Relaxed structures from a DFT study of an adlayer of atomic B on Ru(10-15)

They can include metastable forms and reference structures, such as a clean host or a free molecule. Learned potentials proposed many of the starting structures, and made any amorphous part.

A slab (B20Ru80), relaxed in rev-vdW-DF2 with the first 40 atoms held:
100
Lattice="12.5651 0 0 -1.1695 10.7792 0 0 0 22.5" pbc="T T F"
Ru 6.883 0.747 6
Ru 6.591 3.442 6
Ru 6.299 6.136 6
Ru 6.006 8.831 6
Ru 0.308 0.034 6.134
Ru 0.016 2.728 6.134
Ru -0.276 5.423 6.134
Ru -0.569 8.118 6.134
Ru 4.544 1.856 6.804
Ru 4.252 4.551 6.804
Ru 3.96 7.246 6.804
Ru 3.667 9.941 6.804
Ru 10.535 1.143 6.937
Ru 10.242 3.838 6.937
Ru 9.95 6.533 6.937
Ru 9.657 9.227 6.937
Ru 2.498 0.271 7.607
Ru 2.205 2.966 7.607
Ru 1.913 5.661 7.607
Ru 1.621 8.355 7.607
Ru 8.196 2.252 7.741
Ru 7.903 4.947 7.741
Ru 7.611 7.642 7.741
Ru 7.318 10.337 7.741
Ru 0.159 1.381 8.411
Ru -0.134 4.075 8.411
Ru -0.426 6.77 8.411
Ru -0.718 9.465 8.411
Ru 6.149 0.667 8.544
Ru 5.857 3.362 8.544
Ru 5.564 6.057 8.544
Ru 5.272 8.752 8.544
Ru 10.385 2.49 9.214
Ru 10.092 5.185 9.214
Ru 9.8 7.88 9.214
Ru 9.508 10.574 9.214
Ru 3.81 1.777 9.348
Ru 3.518 4.471 9.348
Ru 3.225 7.166 9.348
Ru 2.933 9.861 9.348
Ru 8.295 0.903 10.014
Ru 8.016 3.592 10.01
Ru 7.726 6.279 9.994
Ru 7.442 8.963 9.989
Ru 0.873 8.298 10.119
Ru 1.756 0.184 10.17
Ru 1.477 2.897 10.175
Ru 1.197 5.562 10.164
Ru 5.949 1.993 10.831
Ru 5.748 4.698 10.752
Ru 5.379 7.416 10.843
Ru 11.72 3.926 10.931
Ru 11.377 6.74 10.863
Ru 5.123 10.096 10.859
Ru 11.988 1.302 11.042
Ru 11.104 9.361 11.02
Ru 3.895 0.428 11.645
Ru 3.399 5.841 11.584
Ru 9.09 7.764 11.647
Ru 3.035 8.566 11.57
Ru 8.762 10.46 11.606
Ru 9.612 2.387 11.678
Ru 3.631 3.134 11.677
Ru 9.396 5.103 11.706
B 11.736 5.377 12.43
Ru 0.975 6.982 12.434
Ru 0.64 9.56 12.508
Ru 1.517 1.581 12.649
Ru 6.882 8.863 12.567
Ru 7.71 0.696 12.749
Ru 7.326 3.528 12.713
Ru 1.324 4.421 12.676
B 5.46 4.747 12.761
Ru 7.027 6.252 12.78
B 5.015 9.653 13.072
Ru 11.056 7.848 13.296
Ru 10.691 10.609 13.287
B 9.995 1.103 13.383
Ru 11.539 2.638 13.384
B 9.41 3.584 13.434
B 9.169 8.982 13.417
B 2.619 6.29 13.529
B 9.147 6.65 13.514
Ru 4.547 7.433 13.469
B 2.69 0.226 13.627
B 2.362 8.002 13.628
B 6.351 1.97 13.69
B 2.557 3.054 13.737
B 8.228 10.338 13.744
B 8.455 5.041 13.774
B 5.926 0.378 13.911
B -0.051 5.97 13.937
Ru 4.239 1.808 13.957
B 5.612 3.438 13.971
Ru 3.894 4.673 14.049
Ru 3.143 9.86 13.975
B 0.9 2.889 14.192
Ru 10.58 5.181 14.171
B 5.634 5.863 14.217
B -0.057 4.259 14.417

A slab (B24Ru80), relaxed in rev-vdW-DF2 with the first 40 atoms held:
104
Lattice="12.5651 0 0 -1.1695 10.7792 0 0 0 22.5" pbc="T T F"
Ru 6.883 0.747 6
Ru 6.591 3.442 6
Ru 6.299 6.136 6
Ru 6.006 8.831 6
Ru 0.308 0.034 6.134
Ru 0.016 2.728 6.134
Ru -0.276 5.423 6.134
Ru -0.569 8.118 6.134
Ru 4.544 1.856 6.804
Ru 4.252 4.551 6.804
Ru 3.96 7.246 6.804
Ru 3.667 9.941 6.804
Ru 10.535 1.143 6.937
Ru 10.242 3.838 6.937
Ru 9.95 6.533 6.937
Ru 9.657 9.227 6.937
Ru 2.498 0.271 7.607
Ru 2.205 2.966 7.607
Ru 1.913 5.661 7.607
Ru 1.621 8.355 7.607
Ru 8.196 2.252 7.741
Ru 7.903 4.947 7.741
Ru 7.611 7.642 7.741
Ru 7.318 10.337 7.741
Ru 0.159 1.381 8.411
Ru -0.134 4.075 8.411
Ru -0.426 6.77 8.411
Ru -0.718 9.465 8.411
Ru 6.149 0.667 8.544
Ru 5.857 3.362 8.544
Ru 5.564 6.057 8.544
Ru 5.272 8.752 8.544
Ru 10.385 2.49 9.214
Ru 10.092 5.185 9.214
Ru 9.8 7.88 9.214
Ru 9.508 10.574 9.214
Ru 3.81 1.777 9.348
Ru 3.518 4.471 9.348
Ru 3.225 7.166 9.348
Ru 2.933 9.861 9.348
Ru 8.275 0.89 9.997
Ru 8.014 3.623 10.006
Ru 7.731 6.267 10.047
Ru 7.431 8.976 10.008
Ru 1.764 0.229 10.094
Ru 1.159 5.598 10.114
Ru 0.864 8.261 10.126
Ru 1.506 2.886 10.182
Ru 5.986 1.993 10.826
Ru 5.738 4.726 10.777
Ru 5.13 10.098 10.847
Ru 11.722 3.966 10.906
Ru 11.404 6.762 10.939
Ru 5.397 7.406 10.904
Ru 10.982 9.375 10.933
Ru 11.984 1.3 10.977
Ru 3.912 0.423 11.649
Ru 9.611 2.416 11.584
Ru 3.337 5.825 11.616
Ru 9.077 7.753 11.602
Ru 3.013 8.521 11.614
Ru 8.747 10.507 11.607
Ru 3.636 3.072 11.686
Ru 9.449 5.08 11.76
Ru 0.451 9.659 12.3
Ru 1.355 4.266 12.518
B 11.879 5.468 12.517
Ru 1.638 1.535 12.622
Ru 7.409 3.505 12.641
B 5.192 5.314 12.655
B 4.897 8.857 12.653
Ru 7.706 0.889 12.797
Ru 0.931 7.075 12.772
Ru 7.2 6.204 12.86
Ru 7.025 8.961 12.904
B 5.883 2.115 13.018
Ru 11.639 2.639 13.273
Ru 10.708 10.756 13.317
B 9.96 1.344 13.412
B 9.605 3.399 13.467
Ru 10.848 7.774 13.46
B 9.272 9.21 13.513
B 1.709 10.743 13.598
B 2.537 6.12 13.656
B 9.3 6.281 13.716
B 8.28 10.589 13.741
Ru 4.519 7.07 13.774
B 8.492 7.721 13.776
B 5.553 10.074 13.785
B 1.472 8.961 13.857
B 5.896 0.696 14.029
Ru 4.1 1.775 13.986
B 5.661 3.594 14.047
Ru 3.701 4.442 13.966
B 0.32 5.463 14.001
B 2.585 7.777 14.145
Ru 3.487 9.718 14.074
B 2.148 3.025 14.208
B 8.637 4.652 14.16
Ru 10.82 4.995 14.251
B 0.718 2.167 14.376
B 0.455 3.823 14.484
B 7.065 4.636 14.497
B 5.586 5.357 14.482

A slab (B24Ru80), relaxed in rev-vdW-DF2 with the first 40 atoms held:
104
Lattice="12.5651 0 0 -1.1695 10.7792 0 0 0 22.5" pbc="T T F"
Ru 6.883 0.747 6
Ru 6.591 3.442 6
Ru 6.299 6.136 6
Ru 6.006 8.831 6
Ru 0.308 0.034 6.134
Ru 0.016 2.728 6.134
Ru -0.276 5.423 6.134
Ru -0.569 8.118 6.134
Ru 4.544 1.856 6.804
Ru 4.252 4.551 6.804
Ru 3.96 7.246 6.804
Ru 3.667 9.941 6.804
Ru 10.535 1.143 6.937
Ru 10.242 3.838 6.937
Ru 9.95 6.533 6.937
Ru 9.657 9.227 6.937
Ru 2.498 0.271 7.607
Ru 2.205 2.966 7.607
Ru 1.913 5.661 7.607
Ru 1.621 8.355 7.607
Ru 8.196 2.252 7.741
Ru 7.903 4.947 7.741
Ru 7.611 7.642 7.741
Ru 7.318 10.337 7.741
Ru 0.159 1.381 8.411
Ru -0.134 4.075 8.411
Ru -0.426 6.77 8.411
Ru -0.718 9.465 8.411
Ru 6.149 0.667 8.544
Ru 5.857 3.362 8.544
Ru 5.564 6.057 8.544
Ru 5.272 8.752 8.544
Ru 10.385 2.49 9.214
Ru 10.092 5.185 9.214
Ru 9.8 7.88 9.214
Ru 9.508 10.574 9.214
Ru 3.81 1.777 9.348
Ru 3.518 4.471 9.348
Ru 3.225 7.166 9.348
Ru 2.933 9.861 9.348
Ru 8.285 0.871 10.005
Ru 8.009 3.643 10.013
Ru 7.455 9.023 10.04
Ru 1.766 0.158 10.142
Ru 1.147 5.571 10.105
Ru 7.74 6.279 10.06
Ru 0.866 8.274 10.098
Ru 1.509 2.883 10.153
Ru 5.977 2.029 10.793
Ru 5.748 4.739 10.797
Ru 5.11 10.083 10.811
Ru 11.696 3.923 10.914
Ru 11.359 6.751 10.886
Ru 5.403 7.405 10.868
Ru 11.977 1.313 10.988
Ru 11.12 9.344 11.024
Ru 3.928 0.445 11.631
Ru 9.591 2.426 11.579
Ru 3.269 5.804 11.598
Ru 9.061 7.797 11.625
Ru 3.062 8.49 11.571
Ru 3.651 3.102 11.663
Ru 9.433 5.108 11.782
Ru 8.809 10.541 11.764
Ru 1.332 4.182 12.439
Ru 1.647 1.555 12.504
B 11.749 5.447 12.481
Ru 0.904 6.85 12.505
Ru 0.737 9.457 12.534
B 5.15 5.647 12.59
Ru 7.487 0.897 12.726
Ru 7.368 3.536 12.674
B 4.851 8.867 12.656
Ru 7.179 6.287 12.862
Ru 6.95 9.003 12.908
B 5.762 2.214 12.986
Ru 11.136 10.645 13.227
Ru 10.895 7.969 13.383
Ru 11.392 2.406 13.509
B 9.499 3.47 13.491
B 2.793 0.19 13.572
B 9.341 1.588 13.575
B 2.248 8.021 13.621
B 9.326 6.425 13.7
B 9.215 9.526 13.732
B 2.413 6.264 13.799
Ru 4.327 7.17 13.828
B 8.596 7.916 13.779
B 5.39 10.082 13.81
B 7.829 10.686 13.846
Ru 3.609 4.546 13.923
B 0.299 5.423 13.903
Ru 3.289 9.816 13.949
B 5.76 0.751 13.991
Ru 4.012 1.885 14.002
B 5.591 3.696 14.029
B 10.549 0.465 14.093
B 8.565 4.836 14.102
B 2.072 3.106 14.21
Ru 10.777 5.032 14.236
B 0.708 2.168 14.278
B 0.303 3.78 14.394
B 5.492 5.451 14.42
B 6.986 4.734 14.461

A slab (B28Ru80), relaxed in rev-vdW-DF2 with the first 40 atoms held:
108
Lattice="12.5651 0 0 -1.1695 10.7792 0 0 0 22.5" pbc="T T F"
Ru 6.883 0.747 6
Ru 6.591 3.442 6
Ru 6.299 6.136 6
Ru 6.006 8.831 6
Ru 0.308 0.034 6.134
Ru 0.016 2.728 6.134
Ru -0.276 5.423 6.134
Ru -0.569 8.118 6.134
Ru 4.544 1.856 6.804
Ru 4.252 4.551 6.804
Ru 3.96 7.246 6.804
Ru 3.667 9.941 6.804
Ru 10.535 1.143 6.937
Ru 10.242 3.838 6.937
Ru 9.95 6.533 6.937
Ru 9.657 9.227 6.937
Ru 2.498 0.271 7.607
Ru 2.205 2.966 7.607
Ru 1.913 5.661 7.607
Ru 1.621 8.355 7.607
Ru 8.196 2.252 7.741
Ru 7.903 4.947 7.741
Ru 7.611 7.642 7.741
Ru 7.318 10.337 7.741
Ru 0.159 1.381 8.411
Ru -0.134 4.075 8.411
Ru -0.426 6.77 8.411
Ru -0.718 9.465 8.411
Ru 6.149 0.667 8.544
Ru 5.857 3.362 8.544
Ru 5.564 6.057 8.544
Ru 5.272 8.752 8.544
Ru 10.385 2.49 9.214
Ru 10.092 5.185 9.214
Ru 9.8 7.88 9.214
Ru 9.508 10.574 9.214
Ru 3.81 1.777 9.348
Ru 3.518 4.471 9.348
Ru 3.225 7.166 9.348
Ru 2.933 9.861 9.348
Ru 8.286 0.92 9.996
Ru 8.041 3.616 10.009
Ru 7.727 6.307 10.036
Ru 7.442 8.992 10
Ru 1.747 0.185 10.143
Ru 1.435 2.882 10.118
Ru 1.157 5.585 10.106
Ru 0.849 8.257 10.099
Ru 5.729 4.701 10.841
Ru 5.138 10.105 10.804
Ru 6.003 1.972 10.865
Ru 11.704 3.936 10.919
Ru 11.408 6.744 10.914
Ru 5.406 7.413 10.869
Ru 11.959 1.328 11.018
Ru 11.099 9.407 10.991
Ru 3.861 0.411 11.606
Ru 3.561 3.043 11.591
Ru 3.345 5.832 11.584
Ru 2.981 8.496 11.56
Ru 8.717 10.521 11.634
Ru 9.642 2.429 11.676
Ru 9.417 5.215 11.711
Ru 9.09 7.821 11.656
Ru 1.359 4.196 12.455
B 11.915 5.308 12.502
Ru 1.006 6.87 12.538
Ru 0.78 9.594 12.467
Ru 1.605 1.493 12.627
Ru 7.405 3.534 12.629
B 4.834 8.854 12.562
B 5.16 5.44 12.708
Ru 6.92 8.978 12.708
B 5.263 3.493 12.821
Ru 7.146 6.259 12.8
Ru 7.86 0.853 13.169
B 6.131 2.083 13.372
Ru 11.567 2.89 13.448
B 9.585 3.922 13.384
Ru 11.176 8.076 13.359
Ru 10.751 10.723 13.381
B 9.232 8.971 13.466
B 10.133 1.183 13.611
B 2.64 6.186 13.584
B 9.25 6.96 13.571
Ru 4.078 1.726 13.808
Ru 4.412 7.206 13.817
B 5.433 9.942 13.809
B 8.419 10.35 13.797
Ru 3.258 9.805 13.854
Ru 3.753 4.514 14.007
B 8.616 5.382 14.02
B 2.556 0.165 14.081
B 5.867 0.617 14.139
B 2.285 2.926 14.09
B 0.283 5.214 14.096
B 2.323 7.857 14.108
B 9.155 2.431 14.211
Ru 10.715 5.582 14.196
B 7.054 4.784 14.522
B 5.625 5.61 14.489
B -0.115 6.828 14.511
B 0.698 8.301 14.502
B -0.038 9.799 14.462
B 0.865 3.76 14.574
B 0.669 2.151 14.694
B 8.361 3.783 14.7
B 0.977 0.596 14.754

A slab (B28Ru80), relaxed in rev-vdW-DF2 with the first 40 atoms held:
108
Lattice="12.5651 0 0 -1.1695 10.7792 0 0 0 22.5" pbc="T T F"
Ru 6.883 0.747 6
Ru 6.591 3.442 6
Ru 6.299 6.136 6
Ru 6.006 8.831 6
Ru 0.308 0.034 6.134
Ru 0.016 2.728 6.134
Ru -0.276 5.423 6.134
Ru -0.569 8.118 6.134
Ru 4.544 1.856 6.804
Ru 4.252 4.551 6.804
Ru 3.96 7.246 6.804
Ru 3.667 9.941 6.804
Ru 10.535 1.143 6.937
Ru 10.242 3.838 6.937
Ru 9.95 6.533 6.937
Ru 9.657 9.227 6.937
Ru 2.498 0.271 7.607
Ru 2.205 2.966 7.607
Ru 1.913 5.661 7.607
Ru 1.621 8.355 7.607
Ru 8.196 2.252 7.741
Ru 7.903 4.947 7.741
Ru 7.611 7.642 7.741
Ru 7.318 10.337 7.741
Ru 0.159 1.381 8.411
Ru -0.134 4.075 8.411
Ru -0.426 6.77 8.411
Ru -0.718 9.465 8.411
Ru 6.149 0.667 8.544
Ru 5.857 3.362 8.544
Ru 5.564 6.057 8.544
Ru 5.272 8.752 8.544
Ru 10.385 2.49 9.214
Ru 10.092 5.185 9.214
Ru 9.8 7.88 9.214
Ru 9.508 10.574 9.214
Ru 3.81 1.777 9.348
Ru 3.518 4.471 9.348
Ru 3.225 7.166 9.348
Ru 2.933 9.861 9.348
Ru 8.294 0.923 10.041
Ru 8.042 3.588 10.032
Ru 7.746 6.293 10.02
Ru 7.441 8.982 9.978
Ru 1.766 0.148 10.126
Ru 1.447 2.914 10.089
Ru 1.158 5.574 10.081
Ru 0.847 8.287 10.133
Ru 5.96 1.995 10.836
Ru 5.748 4.721 10.804
Ru 5.139 10.118 10.816
Ru 11.932 1.288 10.943
Ru 11.703 3.948 10.928
Ru 11.403 6.704 10.909
Ru 5.411 7.435 10.856
Ru 11.104 9.386 10.988
Ru 3.924 0.427 11.619
Ru 3.565 3.058 11.595
Ru 3.316 5.852 11.571
Ru 2.995 8.528 11.588
Ru 8.757 10.488 11.62
Ru 9.677 2.423 11.706
Ru 9.37 5.068 11.735
Ru 9.115 7.782 11.696
Ru 1.506 1.542 12.305
Ru 1.01 6.907 12.416
Ru 1.379 4.26 12.474
B 5.322 3.649 12.593
B 11.949 5.306 12.576
B 5.128 5.658 12.62
B 4.829 8.835 12.592
Ru 0.806 9.617 12.597
Ru 7.42 3.518 12.7
Ru 7.139 6.266 12.672
Ru 6.941 8.933 12.664
Ru 7.902 0.775 13.107
Ru 11.832 2.8 13.407
B 9.201 6.511 13.418
Ru 11.103 7.837 13.442
B 9.263 9.11 13.352
Ru 11.901 0.008 13.48
B 2.617 6.232 13.589
B 2.935 0.699 13.756
B 10.003 1.455 13.759
Ru 4.734 1.922 13.801
B 2.64 2.65 13.833
B 5.494 9.849 13.813
B 8.467 10.504 13.782
Ru 3.817 4.511 13.923
Ru 4.364 7.224 13.89
Ru 3.375 9.878 13.892
B 2.256 7.985 14.096
Ru 10.608 5.195 14.168
B 6.129 0.541 14.338
B -0.16 6.358 14.287
B 1.391 0.146 14.413
B 1.004 1.745 14.423
B 8.463 2.404 14.438
B 9.976 3.113 14.382
B 5.904 3.719 14.382
B 0.244 4.685 14.41
B 7.271 4.969 14.41
B 5.703 5.553 14.395
B 0.574 7.994 14.368
B -0.456 9.41 14.385
B 8.709 4.217 14.485
B 6.823 2.153 14.568
B 1.224 3.397 14.562

A slab (B28Ru80), relaxed in rev-vdW-DF2 with the first 40 atoms held:
108
Lattice="12.5651 0 0 -1.1695 10.7792 0 0 0 22.5" pbc="T T F"
Ru 6.883 0.747 6
Ru 6.591 3.442 6
Ru 6.299 6.136 6
Ru 6.006 8.831 6
Ru 0.308 0.034 6.134
Ru 0.016 2.728 6.134
Ru -0.276 5.423 6.134
Ru -0.569 8.118 6.134
Ru 4.544 1.856 6.804
Ru 4.252 4.551 6.804
Ru 3.96 7.246 6.804
Ru 3.667 9.941 6.804
Ru 10.535 1.143 6.937
Ru 10.242 3.838 6.937
Ru 9.95 6.533 6.937
Ru 9.657 9.227 6.937
Ru 2.498 0.271 7.607
Ru 2.205 2.966 7.607
Ru 1.913 5.661 7.607
Ru 1.621 8.355 7.607
Ru 8.196 2.252 7.741
Ru 7.903 4.947 7.741
Ru 7.611 7.642 7.741
Ru 7.318 10.337 7.741
Ru 0.159 1.381 8.411
Ru -0.134 4.075 8.411
Ru -0.426 6.77 8.411
Ru -0.718 9.465 8.411
Ru 6.149 0.667 8.544
Ru 5.857 3.362 8.544
Ru 5.564 6.057 8.544
Ru 5.272 8.752 8.544
Ru 10.385 2.49 9.214
Ru 10.092 5.185 9.214
Ru 9.8 7.88 9.214
Ru 9.508 10.574 9.214
Ru 3.81 1.777 9.348
Ru 3.518 4.471 9.348
Ru 3.225 7.166 9.348
Ru 2.933 9.861 9.348
Ru 8.302 0.895 9.999
Ru 8.047 3.604 9.995
Ru 7.723 6.284 10.024
Ru 7.434 8.982 9.98
Ru 1.788 0.139 10.122
Ru 1.454 2.921 10.085
Ru 1.153 5.57 10.082
Ru 0.857 8.291 10.123
Ru 6.009 1.987 10.791
Ru 5.727 4.705 10.849
Ru 5.154 10.074 10.785
Ru 11.938 1.301 10.944
Ru 11.69 3.972 10.931
Ru 11.396 6.71 10.895
Ru 5.406 7.408 10.851
Ru 11.113 9.381 11.001
Ru 3.585 3.086 11.625
Ru 3.309 5.853 11.572
Ru 3.01 8.535 11.601
Ru 3.917 0.46 11.689
Ru 9.674 2.374 11.685
Ru 9.409 5.161 11.718
Ru 9.079 7.79 11.701
Ru 8.774 10.474 11.713
Ru 1.529 1.542 12.278
Ru 1.004 6.928 12.395
Ru 1.339 4.246 12.482
Ru 7.405 3.48 12.582
B 11.982 5.349 12.586
B 4.784 8.934 12.631
Ru 6.859 8.888 12.634
Ru 0.828 9.629 12.613
B 5.079 5.578 12.655
B 5.303 3.427 12.773
Ru 7.838 0.753 12.926
B 6.034 1.752 12.879
Ru 7.088 6.189 12.862
B 9.415 9.201 13.228
B 9.604 3.729 13.328
Ru 11.733 2.757 13.391
Ru 10.868 10.77 13.362
B 10.145 1.043 13.464
B 9.21 6.728 13.511
Ru 11.118 7.923 13.451
B 2.603 6.284 13.574
B 2.493 2.693 13.839
B 2.821 0.68 13.859
Ru 4.362 7.246 13.875
Ru 3.371 9.904 13.939
B 5.545 9.905 13.87
Ru 3.713 4.528 13.969
B 8.54 5.179 14.01
B 9.004 2.15 14.102
B 2.272 8.019 14.075
Ru 4.531 1.949 14.211
Ru 10.633 5.327 14.233
B -0.118 6.36 14.191
B 6.121 0.632 14.254
B 0.934 1.677 14.364
B 0.099 4.601 14.355
B 5.579 5.55 14.431
B 0.604 7.955 14.377
B 7.032 4.533 14.522
B -0.368 9.379 14.498
B 1.358 0.101 14.604
B 1.078 3.338 14.559
B 8.471 3.611 14.674
B 5.514 3.792 14.779

A slab (B28Ru80), relaxed in rev-vdW-DF2 with the first 40 atoms held:
108
Lattice="12.5651 0 0 -1.1695 10.7792 0 0 0 22.5" pbc="T T F"
Ru 6.883 0.747 6
Ru 6.591 3.442 6
Ru 6.299 6.136 6
Ru 6.006 8.831 6
Ru 0.308 0.034 6.134
Ru 0.016 2.728 6.134
Ru -0.276 5.423 6.134
Ru -0.569 8.118 6.134
Ru 4.544 1.856 6.804
Ru 4.252 4.551 6.804
Ru 3.96 7.246 6.804
Ru 3.667 9.941 6.804
Ru 10.535 1.143 6.937
Ru 10.242 3.838 6.937
Ru 9.95 6.533 6.937
Ru 9.657 9.227 6.937
Ru 2.498 0.271 7.607
Ru 2.205 2.966 7.607
Ru 1.913 5.661 7.607
Ru 1.621 8.355 7.607
Ru 8.196 2.252 7.741
Ru 7.903 4.947 7.741
Ru 7.611 7.642 7.741
Ru 7.318 10.337 7.741
Ru 0.159 1.381 8.411
Ru -0.134 4.075 8.411
Ru -0.426 6.77 8.411
Ru -0.718 9.465 8.411
Ru 6.149 0.667 8.544
Ru 5.857 3.362 8.544
Ru 5.564 6.057 8.544
Ru 5.272 8.752 8.544
Ru 10.385 2.49 9.214
Ru 10.092 5.185 9.214
Ru 9.8 7.88 9.214
Ru 9.508 10.574 9.214
Ru 3.81 1.777 9.348
Ru 3.518 4.471 9.348
Ru 3.225 7.166 9.348
Ru 2.933 9.861 9.348
Ru 8.294 0.916 10.048
Ru 7.743 6.289 10.034
Ru 7.443 8.979 9.977
Ru 1.763 0.152 10.126
Ru 1.449 2.915 10.089
Ru 8.032 3.59 10.055
Ru 1.157 5.578 10.076
Ru 0.85 8.291 10.12
Ru 5.967 2.006 10.838
Ru 5.753 4.711 10.821
Ru 5.133 10.107 10.819
Ru 11.695 3.958 10.919
Ru 11.396 6.705 10.902
Ru 5.418 7.426 10.86
Ru 11.928 1.291 10.954
Ru 11.109 9.392 10.991
Ru 3.914 0.428 11.618
Ru 3.576 3.058 11.599
Ru 3.312 5.853 11.572
Ru 2.997 8.538 11.582
Ru 8.759 10.486 11.623
Ru 9.666 2.425 11.714
Ru 9.386 5.075 11.737
Ru 9.116 7.787 11.702
Ru 1.512 1.546 12.303
Ru 1.37 4.271 12.422
Ru 1.009 6.917 12.396
B 5.329 3.65 12.617
B 11.948 5.333 12.562
B 5.118 5.66 12.628
B 4.828 8.805 12.594
Ru 0.804 9.624 12.601
Ru 7.144 6.238 12.722
Ru 6.94 8.913 12.653
Ru 7.441 3.5 12.799
Ru 7.862 0.749 13.013
Ru 11.794 2.806 13.39
B 9.284 6.589 13.42
Ru 11.119 7.879 13.433
B 9.254 9.117 13.367
Ru 11.897 0.033 13.484
B 2.577 6.224 13.583
B 9.953 1.448 13.743
B 2.935 0.689 13.764
Ru 4.756 1.919 13.824
B 2.66 2.602 13.845
B 5.491 9.843 13.788
B 8.446 10.505 13.774
Ru 3.742 4.495 13.919
Ru 4.306 7.222 13.901
Ru 3.373 9.877 13.889
B 9.72 3.235 14.015
B 2.242 8.004 14.123
B 8.564 5.186 14.175
Ru 10.645 5.18 14.193
B -0.138 6.359 14.191
B 6.132 0.52 14.338
B 0.193 4.612 14.317
B 1.394 0.141 14.442
B 0.972 1.726 14.416
B 5.849 3.702 14.425
B 0.572 8.001 14.367
B -0.45 9.421 14.409
B 8.445 2.277 14.459
B 1.245 3.374 14.506
B 7.053 4.941 14.529
B 5.526 5.564 14.455
B 6.836 2.12 14.61

A slab (B32Ru80), relaxed in rev-vdW-DF2 with the first 40 atoms held:
112
Lattice="12.5651 0 0 -1.1695 10.7792 0 0 0 22.5" pbc="T T F"
Ru 6.883 0.747 6
Ru 6.591 3.442 6
Ru 6.299 6.136 6
Ru 6.006 8.831 6
Ru 0.308 0.034 6.134
Ru 0.016 2.728 6.134
Ru -0.276 5.423 6.134
Ru -0.569 8.118 6.134
Ru 4.544 1.856 6.804
Ru 4.252 4.551 6.804
Ru 3.96 7.246 6.804
Ru 3.667 9.941 6.804
Ru 10.535 1.143 6.937
Ru 10.242 3.838 6.937
Ru 9.95 6.533 6.937
Ru 9.657 9.227 6.937
Ru 2.498 0.271 7.607
Ru 2.205 2.966 7.607
Ru 1.913 5.661 7.607
Ru 1.621 8.355 7.607
Ru 8.196 2.252 7.741
Ru 7.903 4.947 7.741
Ru 7.611 7.642 7.741
Ru 7.318 10.337 7.741
Ru 0.159 1.381 8.411
Ru -0.134 4.075 8.411
Ru -0.426 6.77 8.411
Ru -0.718 9.465 8.411
Ru 6.149 0.667 8.544
Ru 5.857 3.362 8.544
Ru 5.564 6.057 8.544
Ru 5.272 8.752 8.544
Ru 10.385 2.49 9.214
Ru 10.092 5.185 9.214
Ru 9.8 7.88 9.214
Ru 9.508 10.574 9.214
Ru 3.81 1.777 9.348
Ru 3.518 4.471 9.348
Ru 3.225 7.166 9.348
Ru 2.933 9.861 9.348
Ru 8.312 0.937 10.038
Ru 8.05 3.577 10.032
Ru 7.736 6.298 10.033
Ru 7.445 8.981 10.026
Ru 1.759 0.185 10.107
Ru 1.434 2.898 10.081
Ru 1.184 5.545 10.099
Ru 0.869 8.315 10.075
Ru 5.744 4.723 10.821
Ru 12.011 1.236 10.867
Ru 5.985 2.01 10.864
Ru 11.7 4.11 10.893
Ru 5.401 7.395 10.918
Ru 5.125 10.126 10.893
Ru 11.346 6.684 10.969
Ru 11.133 9.383 10.99
Ru 3.892 0.349 11.583
Ru 3.558 3.113 11.593
Ru 3.294 5.838 11.594
Ru 3.002 8.488 11.607
Ru 9.377 5.109 11.689
Ru 9.103 7.826 11.661
Ru 8.761 10.502 11.656
Ru 9.79 2.385 11.825
B -0.196 2.752 12.262
Ru 0.952 6.946 12.277
Ru 1.586 1.513 12.498
Ru 0.746 9.63 12.503
B 5.329 3.562 12.628
Ru 1.278 4.34 12.628
B 5.257 5.773 12.592
Ru 7.41 3.541 12.666
Ru 6.916 8.953 12.687
B 4.798 8.963 12.757
B 5.812 0.05 12.882
Ru 7.816 0.852 12.865
Ru 7.306 6.298 13.023
Ru 11.221 8.022 13.331
Ru 10.887 10.636 13.293
Ru 11.367 5.261 13.522
B 9.627 6.58 13.491
B 9.154 9.445 13.483
B 10.063 0.716 13.563
B 2.433 2.999 13.66
B 9.906 3.656 13.666
Ru 4.177 1.744 13.8
Ru 4.278 7.153 13.802
B 8.539 7.926 13.777
B 2.292 6.122 13.888
B 2.192 7.905 13.888
Ru 3.114 9.819 13.945
B 2.569 0.373 14.034
Ru 11.586 2.362 14.038
Ru 3.924 4.473 14.008
B 8.989 5.062 13.99
B 9.184 2.102 14.078
B 6.154 0.81 14.366
B 5.917 3.643 14.43
B 5.761 5.529 14.412
B 0.626 7.028 14.424
B 7.295 2.262 14.473
B 7.3 4.788 14.526
B 0.889 0.946 14.609
B 0.802 5.421 14.598
B 0.744 8.65 14.631
B 0.07 10.107 14.627
B 8.489 3.576 14.669
B 0.163 3.971 14.833
B 1.135 2.576 15.048
B 5.817 2.131 15.347
B 2.861 2.802 15.306
B 4.419 2.846 15.719
